Relaxed crystal structures

Ra3Al2Si2 (Immm), relaxed in r2SCAN:
{"group": "Immm", "cell": {"a": 4.356, "b": 5.326, "c": 20.388}, "sites": [["Ra", "2a", 0, 0, 0], ["Ra", "4j", 0.5, 0, 0.1847], ["Al", "4i", 0, 0, 0.4356], ["Si", "4j", 0.5, 0, 0.3688]]}

Mg3Al2C2 (R-3m), relaxed in r2SCAN:
{"group": "R-3m", "cell": {"a": 3.345, "c": 32.972}, "sites": [["Mg", "3a", 0, 0, 0], ["Mg", "6c", 0, 0, 0.4113], ["Al", "6c", 0, 0, 0.1934], ["C", "6c", 0, 0, 0.1261]]}

Ba3Ga2Si2 (Immm), relaxed in r2SCAN:
{"group": "Immm", "cell": {"a": 4.266, "b": 5.085, "c": 19.745}, "sites": [["Ba", "2a", 0, 0, 0], ["Ba", "4j", 0.5, 0, 0.1831], ["Ga", "4i", 0, 0, 0.4371], ["Si", "4j", 0.5, 0, 0.3685]]}

Ra3Al2Ge2 (Immm), relaxed in r2SCAN:
{"group": "Immm", "cell": {"a": 4.409, "b": 5.339, "c": 20.445}, "sites": [["Ra", "2a", 0, 0, 0], ["Ra", "4j", 0.5, 0, 0.184], ["Al", "4i", 0, 0, 0.4362], ["Ge", "4j", 0.5, 0, 0.3675]]}
